Relaxed structures from a DFT study of an O vacancy near the interface of monoclinic HfO2(001) on amorphous SiO2

They can include metastable forms and reference structures, such as a clean host or a free molecule. Learned potentials proposed many of the starting structures, and made any amorphous part.

A periodic cell (Hf100O355Si78, charge +1, net moment 1 μB), relaxed in HSE06:
533
Lattice="11.5873 11.5557 0 -11.3424 11.5557 0 0 0 26.6217" pbc="T T T"
O -0.919 1.882 0.085
O 2.914 8.671 0.078
O -3.477 8.81 0.108
O 7.945 8.849 0.098
O -7.981 11.283 0.099
O 3.47 11.344 0.099
O -0.832 13.383 0.11
O 0.655 15.64 0.052
O 3.002 20.189 0.094
O 1.282 6.737 0.197
O 1.295 18.288 0.204
O -5.131 15.697 0.314
O 6.311 15.717 0.308
O -1.753 5.255 0.49
O 0.618 9.304 0.51
O -8.527 13.815 0.515
O 2.918 13.869 0.514
O -1.705 16.863 0.505
O 0.72 20.866 0.517
O 7.598 11.824 0.626
O -5.988 7.023 0.744
Hf -5.753 11.363 0.732
Hf 5.703 11.43 0.704
O -3.865 11.775 0.657
O 5.44 7.027 0.773
Hf 3.693 18.342 0.947
Hf 3.535 6.829 1.005
Hf -1.439 9.006 0.973
Hf -1.331 20.58 0.976
Hf 0.822 2.225 1.22
Hf -3.668 4.482 1.236
Hf 0.921 13.793 1.222
Hf -3.543 16.033 1.274
Hf -2.195 12.333 1.421
Hf 9.274 12.352 1.399
Hf -6.568 14.751 1.419
Hf 4.873 14.763 1.392
Hf 2.428 10.122 1.549
Hf 0.168 5.587 1.568
Hf -9.043 10.083 1.563
Hf 0.263 17.145 1.586
O 3.632 4.902 1.705
Hf -4.61 7.965 1.679
Hf 6.831 7.994 1.677
O -10.12 11.87 1.777
O 1.333 11.874 1.778
O -3.01 14.226 1.83
O 8.467 14.243 1.809
O 3.763 16.468 1.764
O -5.568 9.702 1.915
O 5.876 9.737 1.89
O -0.793 7.342 1.997
O -0.71 18.912 1.999
O -3.68 6.157 2.445
O -1.312 10.678 2.4
O 10.149 10.694 2.395
O -5.845 12.998 2.394
O 5.613 13.012 2.361
O 0.93 3.783 2.515
O 1.042 15.335 2.542
O -3.592 17.725 2.464
O -8.161 8.351 2.57
O 3.312 8.351 2.55
O -0.614 1.746 2.728
O -2.813 8.653 2.72
O 8.626 8.673 2.714
O -0.502 13.298 2.741
O 1.724 6.278 2.797
O -7.568 10.954 2.771
O 3.88 10.966 2.782
O -5.025 15.565 2.832
O 6.455 15.572 2.82
O 1.806 17.826 2.821
O -1.102 5.115 3.209
O -7.773 14.416 3.223
O 3.685 14.414 3.224
O -1.019 16.668 3.215
O 1.281 9.742 3.269
O -3.168 12.107 3.303
O 8.291 12.117 3.274
O 1.39 21.293 3.275
O -5.552 7.562 3.487
O 5.906 7.588 3.492
Hf 2.635 4.615 3.694
Hf -1.944 6.959 3.709
Hf -11.11 11.557 3.657
Hf 0.353 11.557 3.66
Hf -4.177 13.834 3.706
Hf 7.287 13.845 3.689
Hf 2.757 16.176 3.697
Hf -1.838 18.528 3.711
Hf -6.604 9.335 3.755
Hf 4.863 9.358 3.752
Hf -7.351 12.603 4.037
Hf 4.106 12.618 4.035
Hf 1.782 7.937 4.136
Hf -2.781 10.288 4.108
Hf 8.682 10.306 4.099
Hf 1.904 19.482 4.138
Hf -0.592 3.352 4.152
Hf -5.133 5.677 4.181
Hf -0.471 14.911 4.159
Hf -5.012 17.248 4.18
O -9.386 12.345 4.405
O 2.075 12.348 4.41
O -2.59 3.04 4.505
O 4.332 5.396 4.463
O -4.792 10.019 4.468
O 6.671 10.036 4.46
O -2.472 14.596 4.513
O 4.46 16.939 4.484
O -0.218 7.556 4.563
O -0.105 19.113 4.564
O -0.902 10.554 5.047
O 10.559 10.56 5.042
O -5.464 12.869 5.049
O 5.999 12.879 5.032
O 1.323 3.64 5.083
O -3.228 5.931 5.108
O 3.655 8.259 5.148
O 1.441 15.197 5.098
O -3.115 17.493 5.114
O -7.806 8.249 5.16
O -0.293 1.469 5.332
O -7.072 10.722 5.344
O 4.396 10.727 5.349
O -0.175 13.025 5.336
O 2.08 6.077 5.404
O -2.491 8.381 5.37
O -4.725 15.336 5.388
O 6.747 15.334 5.386
O 2.204 17.635 5.411
O -2.376 19.946 5.369
O -0.951 4.385 5.946
O 1.376 8.97 5.917
O -3.17 11.29 5.929
O 8.293 11.31 5.916
O -7.733 13.604 5.897
O 3.731 13.606 5.899
O 1.497 20.525 5.918
O -5.493 6.587 6.049
O 5.965 6.597 6.044
O -0.833 15.945 5.951
Hf 1.609 1.739 6.285
Hf -2.967 4.057 6.349
Hf -0.6 8.623 6.346
Hf -5.17 10.96 6.302
Hf 6.297 10.968 6.3
Hf 1.728 13.298 6.287
Hf -2.848 15.614 6.35
Hf -0.479 20.178 6.345
Hf 3.939 6.361 6.374
Hf 4.064 17.914 6.379
Hf -8.349 9.657 6.747
Hf 3.118 9.662 6.745
Hf -1.428 11.978 6.715
Hf 10.038 11.979 6.714
Hf -6.013 14.311 6.724
Hf 5.452 14.313 6.721
Hf 0.783 5.069 6.788
Hf -3.755 7.35 6.792
Hf 0.904 16.626 6.79
Hf -3.634 18.911 6.791
O -9.319 11.448 7.04
O 2.146 11.449 7.039
O 4.374 4.538 7.137
O -4.743 9.121 7.103
O 6.728 9.132 7.106
O -2.364 13.794 7.135
O 9.107 13.796 7.137
O 4.499 16.092 7.143
O -0.14 6.857 7.234
O -0.021 18.415 7.235
O -0.579 10.278 7.642
O -0.458 21.836 7.64
O 1.658 3.356 7.704
O -5.129 12.605 7.663
O 6.337 12.609 7.657
O 1.778 14.912 7.708
O -2.886 5.656 7.765
O -7.459 7.959 7.766
O 4.007 7.96 7.758
O -2.769 17.216 7.76
O 0.112 1.29 7.949
O -6.673 10.519 7.93
O 4.793 10.52 7.933
O 0.233 12.845 7.947
O 2.456 5.918 8.033
O -2.102 8.193 8.029
O -4.314 15.181 7.993
O 7.153 15.179 7.992
O 2.577 17.473 8.036
O -1.984 19.75 8.035
O 2.016 9.304 8.502
O -2.51 11.638 8.516
O 8.949 11.636 8.512
O -7.057 13.991 8.539
O 4.406 13.99 8.533
O 2.136 20.86 8.504
O -0.305 4.707 8.612
O -0.183 16.264 8.611
O -4.792 7.036 8.677
O 6.669 7.037 8.673
Hf -5.795 8.805 8.942
Hf 5.671 8.809 8.943
Hf -10.375 11.113 8.877
Hf 1.093 11.113 8.876
Hf -3.429 13.425 8.905
Hf 8.039 13.429 8.906
Hf 3.327 4.211 8.974
Hf 3.448 15.765 8.972
Hf -1.23 6.513 9.068
Hf -1.112 18.066 9.071
Hf -6.641 12.152 9.289
Hf 4.825 12.157 9.286
Hf 0.161 2.895 9.376
Hf -4.364 5.208 9.438
Hf -2.087 9.831 9.36
Hf 9.371 9.833 9.363
Hf 0.278 14.451 9.372
Hf -4.239 16.764 9.431
Hf 2.491 7.556 9.453
Hf 2.609 19.112 9.456
O -4.075 9.543 9.725
O 7.389 9.533 9.743
O -8.637 11.816 9.667
O 2.83 11.817 9.664
O -1.824 2.436 9.876
O 0.529 7.103 9.919
O -1.706 13.988 9.873
O -6.244 16.454 9.861
O 5.217 16.45 9.859
O 0.646 18.662 9.922
O -0.209 10.139 10.198
O -0.093 21.694 10.199
O 2.022 3.185 10.303
O -4.759 12.401 10.255
O 6.707 12.408 10.253
O 2.138 14.742 10.3
O -2.5 5.381 10.396
O -7.042 7.741 10.391
O 4.426 7.743 10.384
O -2.378 16.912 10.367
O -6.331 10.23 10.511
O 5.138 10.236 10.516
O 0.589 12.552 10.546
O -4.01 14.846 10.53
O 7.464 14.851 10.531
O 0.467 0.995 10.551
O 2.834 5.606 10.632
O 2.955 17.16 10.629
O -1.771 7.919 10.721
O -1.657 19.461 10.742
O 2.108 8.836 11.1
O -2.5 10.956 11.134
O 8.96 10.961 11.134
O -7.028 13.174 11.071
O 4.436 13.184 11.064
O 2.226 20.391 11.104
O -0.098 15.427 11.247
O -0.212 3.873 11.253
O -4.754 6.122 11.505
Hf -9.023 12.768 11.532
Hf 2.44 12.774 11.525
O -4.622 17.689 11.524
Hf -2.248 3.63 11.592
Hf 4.712 5.93 11.623
Hf -4.408 10.465 11.601
Hf 7.052 10.472 11.612
Hf -2.134 15.185 11.581
Hf 4.827 17.482 11.623
Hf 0.109 8.256 11.706
Hf 0.225 19.809 11.713
Hf -0.716 11.543 11.828
Hf 10.745 11.543 11.829
Hf -5.219 13.76 11.795
Hf 6.245 13.767 11.793
Hf -7.619 9.466 11.899
Hf 3.845 9.476 11.895
Hf 1.551 4.599 12.032
Hf 1.666 16.152 12.021
O -8.459 11.137 12.346
O 3.003 11.145 12.341
Hf -3.066 7.033 12.383
O -3.945 8.764 12.367
O 7.516 8.784 12.406
Hf -2.951 18.609 12.433
O -6.339 15.416 12.485
O 5.125 15.427 12.482
O 1.454 6.877 12.568
O 1.57 18.42 12.56
O -0.453 9.843 12.7
O -0.347 21.398 12.703
O -1.719 13.21 12.8
O 9.746 13.212 12.802
O 2.655 14.454 12.84
O 2.536 2.897 12.853
O -4.149 12.234 12.88
O 7.316 12.238 12.877
O -7.48 7.707 12.999
O 4.002 7.714 12.987
O -3.736 14.634 13.041
O 7.727 14.637 13.041
O -2.117 4.946 13.094
O -6.019 10.515 13.079
O 5.428 10.524 13.096
O -2.017 16.528 13.065
O -0.998 7.081 13.177
O -10.673 12.196 13.163
O 0.789 12.211 13.162
O -0.873 18.644 13.205
O 3.284 5.398 13.261
O 3.395 16.941 13.262
Si -7.35 14.675 13.545
Si 4.108 14.685 13.537
Si 2.713 6.889 13.577
O -6.58 13.163 13.611
O 4.894 13.179 13.593
Si -3.107 13.267 13.647
Si 8.357 13.27 13.648
O 0.576 16.335 13.638
Si 2.82 18.43 13.583
O 0.467 4.789 13.653
Si -0.882 5.594 13.94
Si -0.772 17.137 13.926
Si -6.329 11.608 14.232
Si 5.124 11.633 14.237
O -3.458 6.919 14.347
O 1.589 9.83 14.263
O 1.686 21.347 14.267
O -3.311 18.505 14.413
Si -10.675 11.253 14.466
Si 0.782 11.272 14.467
O -0.725 10.983 15.049
O 2.308 7.414 15.054
O -7.564 11.039 15.061
O 10.752 10.991 15.066
O 3.877 11.132 15.088
O -7.427 15.121 15.051
O 4.006 15.092 15.051
O 2.388 18.933 15.06
O -3.173 13.243 15.27
O 8.295 13.249 15.271
O -5.23 11.802 15.388
O 6.236 11.815 15.38
O -1.048 5.418 15.544
Si 1.612 8.802 15.526
O -0.973 16.897 15.515
Si 1.701 20.324 15.537
O -2.512 9.04 15.594
O 8.92 9.103 15.637
O -9.86 11.923 15.719
O 1.561 11.952 15.738
Si -3.321 7.628 15.768
Si -3.136 19.199 15.841
O 0.07 8.63 15.947
Si -1.128 9.733 16.012
O 0.16 20.182 15.981
Si -1.014 21.315 16.041
Si -4.475 12.934 16.237
Si 6.985 12.951 16.231
Si -8.589 11.087 16.289
Si 2.847 11.147 16.313
O -4.778 7.899 16.392
O 6.091 14.301 16.446
O -5.377 14.276 16.47
Si -6.768 15.12 16.509
Si 4.698 15.144 16.494
O 6.777 7.783 16.564
O -9.023 9.559 16.667
O 2.448 9.602 16.67
O 4.852 16.716 16.808
O 4.751 5.123 16.883
O -2.604 6.775 16.973
O -2.289 18.419 17.008
Si -1.307 5.829 17.082
Si -1.089 17.349 17.052
O -1.233 10.292 17.508
O 10.246 10.33 17.533
O -7.883 14.478 17.474
O 3.61 14.523 17.499
O 0.295 18.027 17.54
O 4.485 7.71 17.594
O -7.958 11.834 17.561
O 3.443 11.887 17.605
O -0.046 6.661 17.66
O -6.938 7.692 17.706
O -4.144 12.315 17.691
O 7.296 12.329 17.688
Si -5.43 8.313 17.793
Si 5.977 8.323 17.835
O 2.461 6.047 17.939
Si 4.053 6.175 17.897
O -5.202 9.9 17.914
O 6.244 9.905 17.87
Si 4.292 17.684 17.983
O -1.472 4.622 18.196
O -1.355 16.171 18.175
O 2.724 17.495 18.238
Si -8.321 13.204 18.345
Si 3.142 13.275 18.387
O 1.452 1.641 18.681
Si 1.109 6.402 18.74
Si -4.445 11.078 18.719
Si 6.98 11.085 18.702
O 1.571 13.345 18.73
Si 1.275 17.884 18.806
Si -1.411 10.581 19.069
Si 10.013 10.576 19.094
O -4.815 7.678 19.167
O 6.362 7.774 19.34
O 5.101 17.197 19.289
O 4.639 5.771 19.355
O -3.009 10.676 19.368
O 8.41 10.664 19.354
O -0.628 11.941 19.431
O 10.793 11.923 19.503
O 1.334 7.713 19.641
O 1.37 19.26 19.623
Si -0.762 4.359 19.661
O 0.644 5.171 19.678
O -7.416 13.268 19.667
O 4.058 13.317 19.7
Si -0.735 15.92 19.676
O 0.653 16.748 19.777
Si 0.35 1.44 19.854
O -0.716 9.397 19.936
O -5.497 11.431 19.893
O 5.906 11.409 19.858
Si 0.455 13.048 19.868
O -0.441 2.826 19.995
O -0.665 20.928 19.956
Si -5.313 6.428 20.056
O -0.412 14.393 20.057
Si 5.82 6.497 20.155
O -4.071 5.449 20.311
O -9.708 10.105 20.445
O -4.289 17.057 20.396
Si 0.729 8.925 20.497
O 1.818 10.132 20.457
Si 0.786 20.455 20.505
Si -6.579 12.33 20.664
Si 4.912 12.372 20.68
O -1.779 16.439 20.811
O -1.661 4.856 20.913
O -10.178 12.541 21.202
O 1.263 12.559 21.207
Si -3.127 5.005 21.538
O -5.967 6.835 21.493
O -7.698 11.504 21.52
O -5.644 13.305 21.543
O 5.942 13.289 21.505
Si -3.201 16.62 21.505
O 5.123 6.803 21.634
Si -9.304 11.209 21.569
Si 2.177 11.256 21.583
O 3.776 11.576 21.555
O 5.365 15.767 22
O 0.57 8.474 22.052
O 7.883 15.144 22.137
O -3.771 15.215 22.134
O 0.637 20.019 22.062
O -6.358 15.721 22.192
Si -5.214 14.548 22.421
Si 6.379 14.562 22.37
Si 5.183 17.272 22.578
O -3.181 17.797 22.642
O -3.146 6.185 22.672
Si 4.946 5.668 22.751
O -9.757 10.587 23.014
O 1.705 10.62 23.02
O 3.689 17.398 23.116
Si 0.752 9.338 23.405
Si 0.857 20.877 23.413
O -5.431 5.843 23.863
O -5.281 14.017 23.949
O 6.201 14.029 23.899
Si -4.029 6.599 23.981
O -0.687 9.794 23.953
O -5.384 17.429 23.958
Si -3.964 18.224 24.003
O -0.566 21.386 23.96
O 1.831 4.746 24.251
O -4.299 8.159 24.261
O 7.08 8.218 24.25
O -1.186 12.245 24.336
O 10.278 12.285 24.336
O -0.063 2.968 24.376
O -0.105 14.539 24.422
O 1.845 16.219 24.357
O -3.173 10.417 24.51
O 8.292 10.439 24.502
O 1.365 8.414 24.584
O -7.773 12.956 24.622
O 3.672 12.995 24.591
Si 3.352 16.727 24.559
O 1.451 19.96 24.6
Si 3.301 5.095 24.747
O -0.661 5.487 24.724
O -0.614 17.059 24.749
Si -1.642 10.759 24.806
Si 9.82 10.794 24.807
Si 4.95 13.991 24.899
O 4.285 15.45 24.926
Si 0.443 4.363 25.014
Si -6.49 13.903 24.981
O -7.164 15.383 25.111
Si 0.467 15.911 25.064
Si -0.313 1.618 25.197
Si -0.233 13.165 25.213
O -3.245 6.003 25.274
Si -4.16 9.399 25.308
Si 7.278 9.457 25.306
O -3.169 17.621 25.262
O 3.545 6.341 25.617
Si -1.708 6.183 25.749
O 5.949 10.236 25.722
O -10.183 12.579 25.672
O 1.272 12.642 25.677
O 3.568 17.764 25.718
O -5.491 10.168 25.751
Si -1.635 17.782 25.764
O -1.25 7.683 26.011
Si -8.561 12.6 26.003
Si 2.908 12.667 25.983
O -1.186 19.287 26.003
Si 1.419 8.233 26.183
Si 1.502 19.767 26.196
O -1.466 10.748 26.42
O 9.99 10.789 26.423
O -6.071 13.337 26.43
O 5.349 13.398 26.374
O 0.68 4.105 26.611
